Relaxed structures: I-42m Zr3GeO8(001) on I4/mmm SrO2(001)

1 cell of Zr3GeO8(001) on 2 of SrO2(001), with [100] along [110]; the film is strained by −0.3% and −0.3% in the plane and +0.4% along its normal. The learned potential PET-MAD placed the film on the substrate, for up to three pairs of terminations. DFT then relaxed up to 6 Å on each side of the interface, with the rest of the substrate held and the rest of the film rigid, and the same atoms of each slab alone.

The interface (4 Ge, 56 O, 12 Sr and 12 Zr atoms), relaxed in r2SCAN+rVV10:
84
Lattice="3.5317 3.5317 0 -3.5317 3.5317 0 0 0 53.76" pbc="T T F"
O -0.004 3.525 6.812
O -0.004 7.056 6.812
Sr -1.77 5.291 7.61
Sr 1.762 5.291 7.61
O -0.003 3.525 8.32
O -0.003 7.057 8.32
O 1.756 1.771 10.164
O 1.756 5.303 10.164
Sr -0.005 3.532 10.915
Sr 3.527 3.532 10.915
O -1.766 1.766 11.655
O 1.766 1.766 11.655
O 0 0 13.477
O 0 3.532 13.477
Sr -1.766 1.766 14.226
Sr 1.766 1.766 14.226
O 0 0 14.975
O 0 3.532 14.975
O -1.766 1.766 16.797
O 1.766 1.766 16.797
Sr 0 0 17.546
Sr 0 3.532 17.546
O -1.766 1.766 18.295
O 1.766 1.766 18.295
O 0 0 20.117
O 0 3.532 20.117
Sr -1.76 1.766 20.868
Sr 1.767 1.766 20.87
O -3.526 3.526 21.606
O 0.006 3.538 21.606
O -1.747 1.764 23.497
O 1.747 1.764 23.494
Sr 0.003 3.542 24.171
Sr 0.003 7.052 24.172
O -1.719 1.77 25.001
O 1.741 1.77 24.998
O 0.005 3.681 26.651
O 0.004 6.934 26.653
Zr -1.762 3.549 27.571
Zr 1.769 3.55 27.573
O -1.404 1.784 28.47
O 1.423 1.783 28.47
O 0.013 3.798 29.295
O 0.012 6.834 29.295
Zr 0.011 1.784 30.187
Ge 0.012 5.316 30.206
O -1.508 5.315 31.121
O 1.532 5.317 31.121
O 0.011 0.398 31.872
O 0.012 3.171 31.872
Zr -1.754 3.551 32.819
Zr 1.778 3.551 32.817
O -1.38 5.319 33.774
O 1.398 5.315 33.773
O 0.02 0.278 34.501
O -0.003 3.293 34.502
Ge 0.012 1.785 35.441
Zr 0.013 5.317 35.441
O -1.496 1.771 36.381
O 1.519 1.793 36.381
O 0.01 3.924 37.109
O 0.013 6.703 37.109
Zr -1.754 3.551 38.063
Zr 1.778 3.551 38.066
O -1.38 1.788 39.02
O 1.398 1.783 39.019
O 0.02 3.809 39.747
O -0.003 6.824 39.748
Zr 0.013 1.785 40.687
Ge 0.012 5.317 40.688
O -1.496 5.303 41.627
O 1.519 5.324 41.627
O 0.008 0.409 42.387
O 0.014 3.158 42.389
Zr -1.754 3.553 43.32
Zr 1.776 3.558 43.323
O -1.368 5.321 44.218
O 1.357 5.322 44.214
O -0.009 0.268 45.148
O -0.011 3.313 45.148
Zr -0.005 5.322 45.884
Ge -0.005 1.79 46.114
O -1.65 1.79 46.822
O 1.637 1.791 46.825

The strained slab of I-42m Zr3GeO8(001) alone (4 Ge, 32 O and 12 Zr atoms), relaxed in r2SCAN+rVV10:
48
Lattice="3.5317 3.5317 0 -3.5317 3.5317 0 0 0 33.6" pbc="T T F"
O 0.011 3.683 6.704
O 0.011 6.949 6.704
Zr -1.757 3.549 7.655
Zr 1.775 3.551 7.656
O -1.396 1.784 8.551
O 1.429 1.784 8.551
O 0.021 3.797 9.379
O 0.019 6.834 9.378
Zr 0.019 1.784 10.269
Ge 0.02 5.316 10.288
O -1.499 5.315 11.204
O 1.539 5.317 11.204
O 0.019 0.398 11.953
O 0.02 3.171 11.954
Zr -1.746 3.552 12.901
Zr 1.786 3.552 12.898
O -1.372 5.32 13.855
O 1.406 5.315 13.854
O 0.028 0.278 14.582
O 0.005 3.293 14.583
Ge 0.019 1.785 15.523
Zr 0.02 5.317 15.522
O -1.489 1.772 16.462
O 1.527 1.793 16.463
O 0.018 3.924 17.19
O 0.021 6.703 17.191
Zr -1.746 3.552 18.145
Zr 1.786 3.552 18.147
O -1.372 1.788 19.101
O 1.406 1.783 19.1
O 0.028 3.81 19.829
O 0.005 6.825 19.829
Zr 0.02 1.785 20.768
Ge 0.02 5.317 20.769
O -1.489 5.303 21.709
O 1.527 5.325 21.709
O 0.015 0.41 22.468
O 0.021 3.159 22.471
Zr -1.747 3.554 23.401
Zr 1.784 3.558 23.405
O -1.36 5.321 24.299
O 1.365 5.322 24.296
O -0.001 0.269 25.229
O -0.004 3.314 25.23
Zr 0.003 5.322 25.965
Ge 0.002 1.79 26.196
O -1.642 1.79 26.904
O 1.645 1.791 26.907

The strained slab of I-42m Zr3GeO8(001) alone (4 Ge, 32 O and 12 Zr atoms), relaxed in r2SCAN+rVV10:
48
Lattice="3.5317 3.5317 0 -3.5317 3.5317 0 0 0 33.6" pbc="T T F"
O -0.023 0.146 6.7
O -0.018 3.437 6.703
Ge -0.02 1.794 7.398
Zr -0.02 5.334 7.635
O -1.538 1.777 8.37
O 1.5 1.768 8.366
O -0.017 3.992 9.302
O -0.021 6.708 9.329
Zr -1.807 3.735 10.196
Zr 1.769 3.738 10.206
O -1.394 1.969 11.129
O 1.367 1.962 11.128
O -0.003 3.996 11.909
O -0.02 7.021 11.91
Zr -0.011 1.977 12.828
Ge -0.012 5.508 12.828
O -1.52 5.495 13.768
O 1.495 5.516 13.768
O -0.014 0.584 14.496
O -0.011 3.363 14.496
Zr 1.754 3.743 15.45
Zr -1.777 3.743 15.452
O -1.404 5.511 16.407
O 1.374 5.507 16.406
O -0.004 0.47 17.134
O -0.027 3.485 17.135
Ge -0.012 1.977 18.075
Zr -0.011 5.508 18.074
O -1.52 1.963 19.014
O 1.495 1.984 19.014
O -0.014 4.116 19.742
O -0.011 6.895 19.742
Zr -1.778 3.743 20.696
Zr 1.754 3.743 20.699
O -1.404 1.98 21.653
O 1.374 1.975 21.652
O -0.011 3.99 22.393
O -0.02 7.029 22.395
Zr -0.013 1.978 23.333
Ge -0.015 5.509 23.31
O -1.53 5.506 24.224
O 1.502 5.511 24.223
O -0.014 0.565 25.046
O -0.012 3.395 25.046
Zr -1.778 3.751 25.942
Zr 1.752 3.752 25.944
O -1.899 1.985 26.907
O 1.873 1.985 26.906
